Relaxed structures: I4/mmm K2MgH4(001) on R-3 Zn2SiO4(21-31)

8 cells of K2MgH4(001) on 1 of Zn2SiO4(21-31), with [210] along [1-10-1]; the film is strained by +5.0% and −4.9% in the plane and +0.4% along its normal. The learned potential PET-MAD placed the film on the substrate, for up to three pairs of terminations. DFT then relaxed up to 6 Å on each side of the interface, with the rest of the substrate held and the rest of the film rigid, and the same atoms of each slab alone.

The interface (96 H, 48 K, 24 Mg, 120 O, 30 Si and 60 Zn atoms), relaxed in r2SCAN+rVV10:
378
Lattice="8.6096 0 0 0.6978 14.738 0 0 0 51.84" pbc="T T F"
O 7.141 8.375 6.52
O 7.817 0.298 6.603
O 1.213 3.754 6.803
Zn 0.173 2.161 6.856
O 4.536 7.956 6.888
O 1.685 13.054 6.927
Zn 6.033 0.001 7.032
Zn 7.267 10.04 7.09
O 5.34 13.546 7.066
Zn 2.918 7.164 7.217
O 7.08 3.221 7.336
O 1.406 8.215 7.351
Zn 7.737 5.022 7.533
Si 5.985 7.808 7.507
Si 0.967 14.278 7.647
Zn 2.54 11.674 7.728
O 3.179 5.382 7.944
O 6.326 6.253 7.923
O 6.977 11.639 7.855
O 1.166 0.851 8.012
Si 1.848 4.433 8.133
O 4.32 11.287 8.208
Si 5.53 12.406 8.162
O 5.834 1.226 8.548
O 0.617 5.411 8.624
O 1.19 10.537 8.598
Si 6.517 2.674 8.773
Si 1.399 8.905 8.787
O 6.031 8.813 8.881
Zn 4.874 5.455 8.963
O 8.85 13.689 9.041
Zn 8.43 11.81 9.2
O 2.215 3.345 9.294
O 5.386 3.646 9.428
O 2.852 8.619 9.523
Zn 4.411 9.733 9.451
Zn 0.981 1.905 9.618
O 5.676 13.022 9.675
O 7.785 2.652 9.811
O 8.885 8.294 9.805
Zn 5.361 0.136 10.063
Zn 8.832 6.402 10.215
Zn 3.809 2.963 10.324
Zn 7.222 9.054 10.419
O 4.868 6.451 10.67
O 3.837 1.081 10.8
O 7.708 10.918 10.764
Zn 3.158 7.333 10.935
O 1.235 0.616 11.022
Zn 9.055 14.152 10.962
O 7.311 5.6 11.115
O 1.815 5.985 11.251
O 4.378 10.481 11.333
O 6.723 0.327 11.417
Zn 7.657 3.726 11.434
Zn 5.048 12.319 11.371
Si 2.686 0.438 11.734
Si 6.092 6.483 11.756
O 3.446 3.97 11.939
O 6.654 7.997 11.961
O 3.657 13.584 12.009
Si 7.938 11.569 12.249
O 9.205 12.607 12.197
O 0.8 3.728 12.343
Si 2.067 4.767 12.29
O 6.348 2.752 12.531
O 3.352 8.339 12.579
O 6.559 12.365 12.601
Si 6.622 1.16 12.806
Si 3.913 9.853 12.784
O 2.548 1.247 13.143
Zn 2.351 12.616 13.101
Zn 4.952 3.995 13.168
O 5.649 5.825 13.189
O 8.212 10.373 13.319
O 2.724 10.751 13.462
O 8.049 0.97 13.586
Zn 0.921 2.216 13.581
Zn 6.873 8.998 13.622
O 5.447 0.521 13.734
O 2.291 5.443 13.765
O 5.16 9.877 13.835
Zn 2.771 7.289 14.107
Zn 6.183 13.375 14.21
Zn 1.185 10.063 14.419
Zn 3.899 1.411 14.522
O 2.209 13.561 14.794
O 4.38 3.257 14.864
O 1.223 8.179 14.895
Zn 5.749 6.484 15.048
O 7.231 7.731 15.043
Zn 9.105 14.44 15.007
O 4.644 12.688 15.167
O 7.766 13.065 15.31
O 1.022 2.876 15.44
Zn 1.718 4.705 15.461
O 4.122 7.454 15.486
Zn 5.017 10.822 15.528
Si 8.658 7.54 15.824
Si 3.455 13.586 15.845
O 0.809 11.073 16.029
O 3.319 0.361 16.05
O 0.322 5.948 16.098
Si 4.603 3.934 16.339
O 5.87 4.972 16.286
O 6.773 10.831 16.433
Si 8.039 11.869 16.38
O 3.711 9.855 16.62
O 8.626 0.704 16.668
O 3.224 4.73 16.69
Si 0.578 2.217 16.873
Si 3.984 8.263 16.895
Zn 7.626 4.981 17.19
O 8.52 8.349 17.233
Zn 2.315 11.098 17.257
O 3.011 12.927 17.279
O 4.877 2.738 17.409
O 7.998 3.115 17.551
Zn 3.538 1.363 17.711
O 5.411 8.072 17.675
Zn 6.893 9.319 17.67
O 2.81 7.624 17.823
O 1.824 2.242 17.925
O 8.263 12.546 17.854
Zn 8.743 14.392 18.197
Zn 2.848 5.74 18.3
Zn 6.459 2.428 18.508
Zn 1.262 8.514 18.611
O 7.483 5.926 18.883
O 6.497 0.544 18.984
O 1.742 10.36 18.954
O 3.896 0.096 19.133
Zn 5.77 6.805 19.097
Zn 3.112 13.587 19.138
O 1.309 5.053 19.257
O 4.431 5.43 19.399
O 6.994 9.979 19.529
Zn 1.682 3.187 19.618
Zn 7.691 11.808 19.55
O 1.485 14.556 19.575
Si 8.729 5.95 19.934
Si 6.021 14.643 19.913
O 6.083 3.438 20.118
O 0.681 7.464 20.14
O 6.295 13.051 20.188
Si 1.966 11.036 20.428
O 3.233 12.075 20.375
O 3.438 3.196 20.522
Si 4.704 4.234 20.469
O 0.376 2.219 20.709
O 5.989 7.807 20.757
O 0.587 11.833 20.779
Si 0.643 0.627 20.983
Si 6.56 9.316 20.971
Zn 5.002 12.02 21.224
O 5.205 0.711 21.316
Zn 7.574 3.472 21.344
O 8.293 5.278 21.361
O 2.269 9.841 21.496
Zn 3.576 1.667 21.71
O 5.351 10.183 21.653
O 2.076 0.448 21.753
Zn 0.921 8.478 21.793
O 8.088 0.009 21.945
O 4.971 4.926 21.927
O 7.82 9.377 22.004
Zn 5.357 6.79 22.29
Zn 8.79 12.839 22.373
Zn 6.518 0.925 22.719
Zn 3.823 9.503 22.665
O 4.915 13.02 22.876
O 6.863 2.817 23.029
Zn 3.157 13.802 23.046
O 1.251 7.149 23.143
O 3.813 7.612 23.128
Zn 8.308 6.022 23.195
O 1.849 12.395 23.283
O 7.332 12.147 23.449
O 3.79 2.341 23.534
O 6.748 7.033 23.61
Zn 4.551 4.165 23.657
Zn 7.737 10.268 23.738
O 2.902 5.221 23.987
Si 2.636 6.855 23.973
Si 6.09 13.055 23.999
O 6.699 14.556 24.224
O 3.485 10.493 24.299
O 8.461 4.44 24.394
Si 7.179 3.393 24.541
Zn 1.659 3.886 24.471
Si 2.102 11.353 24.526
O 2.847 0.059 24.697
O 0.875 10.266 24.666
O 6.355 9.432 24.81
Si 3.328 1.611 24.934
O 5.908 4.308 25.042
Si 6.649 7.811 25.051
O 5.485 12.508 25.427
O 7.449 2.161 25.513
O 2.011 2.397 25.485
O 2.431 7.329 25.492
Zn 4.936 10.532 25.596
O 8.069 7.684 25.815
O 2.294 12.266 25.838
Zn 6.101 0.748 25.944
O 5.451 7.238 25.944
Zn 1.115 8.679 25.858
K 0.431 0.199 25.979
O 4.452 1.68 26.077
Zn 3.81 13.437 26.089
Zn 5.514 5.482 26.653
K 0.697 5.647 27.025
H 4.775 10.364 27.216
H 6.6 0.167 27.336
H 1.382 8.896 27.525
H 4.223 4.893 27.573
K 3.798 7.812 27.622
H 3.617 13.893 27.643
K 6.483 2.988 27.818
H 6.773 5.615 27.808
K 7.378 9.388 27.781
K 2.858 2.059 27.993
K 6.045 12.832 28.01
H 0.405 2.862 28.103
K 2.195 11.258 28.078
H 8.328 11.857 28.187
H 8.505 7.392 29.547
H 2.608 6.571 29.75
H 4.12 0.008 29.81
Mg 6.988 6.242 29.789
H 5.794 8.433 29.756
H 3.205 9.355 29.794
Mg 0.377 2.808 29.921
H 4.734 2.752 29.902
H 2.128 3.753 29.921
Mg 3.719 4.716 29.893
Mg 1.531 8.353 29.922
H 4.055 12.012 29.938
H 1.501 0.9 29.995
H 7.95 4.569 30.029
H 0.621 10.094 30.043
H 6.568 11.068 30.008
Mg 8.34 12.014 30.02
Mg 3.113 13.89 30.046
H 7.301 1.819 30.076
H 5.283 5.622 30.051
Mg 4.913 10.173 30.104
H 1.496 12.888 30.062
Mg 5.746 0.835 30.226
H 7.332 13.809 30.18
K 1.039 5.532 31.814
H 7.025 6.509 31.823
K 4.318 7.365 31.805
K 7.56 9.173 31.843
K 8.416 0.025 31.891
K 3.034 1.965 31.895
H 0.431 2.793 31.93
K 6.33 3.727 31.903
H 3.676 4.7 31.916
H 1.598 8.235 31.872
K 2.299 11.069 31.921
H 4.882 10.101 32.012
H 8.331 11.946 32.001
K 5.699 12.848 31.986
H 3.17 13.864 31.997
H 5.611 0.924 32.104
H 8.302 0.017 34.675
K 5.655 0.938 34.725
H 3.008 1.859 34.675
K 0.361 2.781 34.725
H 6.324 3.702 34.675
K 3.677 4.623 34.725
H 1.03 5.544 34.675
K 6.993 6.465 34.725
H 4.346 7.386 34.675
K 1.699 8.307 34.725
H 7.662 9.229 34.675
K 5.015 10.15 34.725
H 2.368 11.071 34.675
K 8.331 11.992 34.725
H 5.684 12.913 34.675
K 3.037 13.834 34.725
H 3.997 0.017 36.681
Mg 8.302 0.017 36.681
H 1.35 0.938 36.681
Mg 3.008 1.859 36.681
H 7.313 1.859 36.681
H 4.666 2.781 36.681
H 2.019 3.702 36.681
Mg 6.324 3.702 36.681
H 7.982 4.623 36.681
Mg 1.03 5.544 36.681
H 5.335 5.544 36.681
H 2.688 6.465 36.681
Mg 4.346 7.386 36.681
H 8.651 7.386 36.681
H 6.004 8.307 36.681
H 3.357 9.229 36.681
Mg 7.662 9.229 36.681
H 0.71 10.15 36.681
Mg 2.368 11.071 36.681
H 6.673 11.071 36.681
H 4.026 11.992 36.681
H 1.379 12.913 36.681
Mg 5.684 12.913 36.681
H 7.342 13.834 36.681
K 5.655 0.938 38.637
K 0.361 2.781 38.637
K 3.677 4.623 38.637
K 6.993 6.465 38.637
K 1.699 8.307 38.637
K 5.015 10.15 38.637
K 8.331 11.992 38.637
K 3.037 13.834 38.637
H 8.302 0.017 38.687
H 3.008 1.859 38.687
H 6.324 3.702 38.687
H 1.03 5.544 38.687
H 4.346 7.386 38.687
H 7.662 9.229 38.687
H 2.368 11.071 38.687
H 5.684 12.913 38.687
H 5.656 0.94 41.4
H 0.362 2.783 41.4
H 3.678 4.625 41.4
H 6.994 6.467 41.4
H 1.7 8.309 41.4
H 5.016 10.152 41.4
H 8.331 11.994 41.4
H 3.038 13.836 41.4
K 8.296 0.013 41.461
K 3.002 1.855 41.461
K 6.318 3.697 41.461
K 1.024 5.539 41.461
K 4.34 7.382 41.461
K 7.656 9.224 41.461
K 2.362 11.066 41.461
K 5.678 12.908 41.461
H 3.994 0.021 43.375
H 1.351 0.942 43.398
Mg 5.653 0.938 43.406
H 7.309 1.863 43.375
Mg 0.359 2.78 43.406
H 4.667 2.784 43.398
H 2.016 3.705 43.375
Mg 3.675 4.622 43.406
H 7.983 4.627 43.398
H 5.331 5.548 43.375
H 2.689 6.469 43.398
Mg 6.991 6.465 43.406
H 8.647 7.39 43.375
Mg 1.697 8.307 43.406
H 6.005 8.311 43.398
H 3.353 9.232 43.375
Mg 5.013 10.149 43.406
H 0.711 10.153 43.398
H 6.669 11.074 43.375
H 4.027 11.995 43.398
Mg 8.329 11.991 43.406
H 1.376 12.917 43.375
Mg 3.035 13.834 43.406
H 7.343 13.838 43.398
K 8.299 0.011 45.352
H 5.651 0.936 45.384
K 3.006 1.854 45.352
H 0.357 2.779 45.384
K 6.321 3.696 45.352
H 3.673 4.621 45.384
K 1.028 5.538 45.352
H 6.989 6.463 45.384
K 4.343 7.38 45.352
H 1.695 8.306 45.384
K 7.659 9.223 45.352
H 5.011 10.148 45.384
K 2.365 11.065 45.352
H 8.327 11.99 45.384
K 5.681 12.907 45.352
H 3.033 13.832 45.384

The strained slab of I4/mmm K2MgH4(001) alone (96 H, 48 K and 24 Mg atoms), relaxed in r2SCAN+rVV10:
168
Lattice="8.6096 0 0 0.6978 14.738 0 0 0 30.72" pbc="T T F"
H 5.66 0.936 6.644
H 0.366 2.779 6.645
H 3.682 4.622 6.644
H 6.998 6.463 6.644
H 1.705 8.305 6.644
H 5.021 10.148 6.644
H 8.336 11.989 6.644
H 3.043 13.832 6.645
K 8.308 0.016 6.689
K 3.013 1.858 6.69
K 6.33 3.701 6.689
K 1.036 5.542 6.689
K 4.352 7.385 6.69
K 7.667 9.227 6.689
K 2.375 11.069 6.689
K 5.689 12.912 6.689
H 4.003 0.017 8.648
H 1.355 0.937 8.64
Mg 5.66 0.938 8.64
H 7.319 1.859 8.649
Mg 0.367 2.78 8.641
H 4.672 2.78 8.64
H 2.024 3.701 8.65
Mg 3.683 4.623 8.641
H 7.987 4.622 8.64
H 5.341 5.544 8.649
H 2.693 6.465 8.64
Mg 6.999 6.465 8.641
H 8.657 7.386 8.65
Mg 1.705 8.307 8.64
H 6.009 8.307 8.641
H 3.363 9.228 8.649
H 0.716 10.149 8.639
Mg 5.021 10.149 8.641
H 6.679 11.07 8.648
H 4.031 11.992 8.64
Mg 8.337 11.991 8.64
H 1.385 12.912 8.649
Mg 3.043 13.833 8.641
H 7.347 13.833 8.639
K 8.306 0.015 10.591
H 5.661 0.938 10.64
K 3.014 1.859 10.591
H 0.367 2.78 10.641
K 6.329 3.701 10.592
H 3.683 4.622 10.641
K 1.036 5.543 10.592
H 6.999 6.465 10.641
K 4.351 7.386 10.592
H 1.705 8.307 10.641
K 7.668 9.228 10.591
H 5.021 10.149 10.641
K 2.374 11.07 10.592
H 8.337 11.992 10.64
K 5.691 12.914 10.591
H 3.042 13.833 10.641
H 8.308 0.018 13.342
H 3.014 1.86 13.342
H 6.33 3.702 13.342
H 1.036 5.544 13.342
H 4.352 7.386 13.342
H 7.668 9.229 13.342
H 2.374 11.071 13.342
H 5.69 12.913 13.342
K 5.661 0.939 13.392
K 0.368 2.781 13.392
K 3.683 4.623 13.392
K 6.999 6.465 13.392
K 1.705 8.308 13.392
K 5.021 10.15 13.392
K 8.337 11.992 13.392
K 3.043 13.834 13.392
H 4.003 0.018 15.348
Mg 8.308 0.018 15.348
H 1.356 0.939 15.348
Mg 3.014 1.86 15.348
H 7.319 1.86 15.348
H 4.672 2.781 15.348
H 2.025 3.702 15.348
Mg 6.33 3.702 15.348
H 7.988 4.623 15.348
Mg 1.036 5.544 15.348
H 5.341 5.544 15.348
H 2.694 6.465 15.348
Mg 4.352 7.386 15.348
H 8.657 7.386 15.348
H 6.01 8.308 15.348
H 3.363 9.229 15.348
Mg 7.668 9.229 15.348
H 0.716 10.15 15.348
Mg 2.374 11.071 15.348
H 6.679 11.071 15.348
H 4.032 11.992 15.348
H 1.385 12.913 15.348
Mg 5.69 12.913 15.348
H 7.348 13.834 15.348
K 5.661 0.939 17.303
K 0.368 2.781 17.303
K 3.683 4.623 17.303
K 6.999 6.465 17.303
K 1.705 8.308 17.303
K 5.021 10.15 17.303
K 8.337 11.992 17.303
K 3.043 13.834 17.303
H 8.308 0.018 17.353
H 3.014 1.86 17.353
H 6.33 3.702 17.353
H 1.036 5.544 17.353
H 4.352 7.386 17.353
H 7.668 9.229 17.353
H 2.374 11.071 17.353
H 5.69 12.913 17.353
K 8.302 0.013 20.128
H 5.662 0.941 20.066
K 3.008 1.855 20.128
H 0.368 2.783 20.066
K 6.324 3.697 20.128
H 3.684 4.625 20.066
K 1.03 5.54 20.128
H 7 6.467 20.066
K 4.346 7.382 20.128
H 1.706 8.31 20.066
K 7.662 9.224 20.128
H 5.022 10.152 20.066
K 2.368 11.066 20.128
H 8.338 11.994 20.066
K 5.684 12.909 20.128
H 3.044 13.836 20.066
H 4 0.021 22.041
H 7.316 1.863 22.041
H 2.022 3.706 22.041
H 5.338 5.548 22.041
H 8.653 7.39 22.041
H 3.36 9.232 22.041
H 6.676 11.075 22.041
H 1.382 12.917 22.041
H 1.358 0.942 22.065
Mg 5.66 0.938 22.073
Mg 0.366 2.78 22.073
H 4.673 2.785 22.065
Mg 3.682 4.623 22.073
H 7.989 4.627 22.065
H 2.696 6.469 22.065
Mg 6.997 6.465 22.073
Mg 1.704 8.307 22.073
H 6.011 8.311 22.065
Mg 5.019 10.149 22.073
H 0.718 10.154 22.065
H 4.033 11.996 22.065
Mg 8.335 11.992 22.073
Mg 3.042 13.834 22.073
H 7.349 13.838 22.065
K 8.306 0.012 24.019
K 3.012 1.854 24.019
K 6.328 3.696 24.019
K 1.034 5.538 24.019
K 4.35 7.381 24.019
K 7.665 9.223 24.019
K 2.372 11.065 24.019
K 5.688 12.907 24.019
H 5.658 0.937 24.051
H 0.364 2.779 24.051
H 3.68 4.621 24.051
H 6.995 6.464 24.051
H 1.702 8.306 24.051
H 5.017 10.148 24.051
H 8.333 11.99 24.051
H 3.039 13.833 24.051
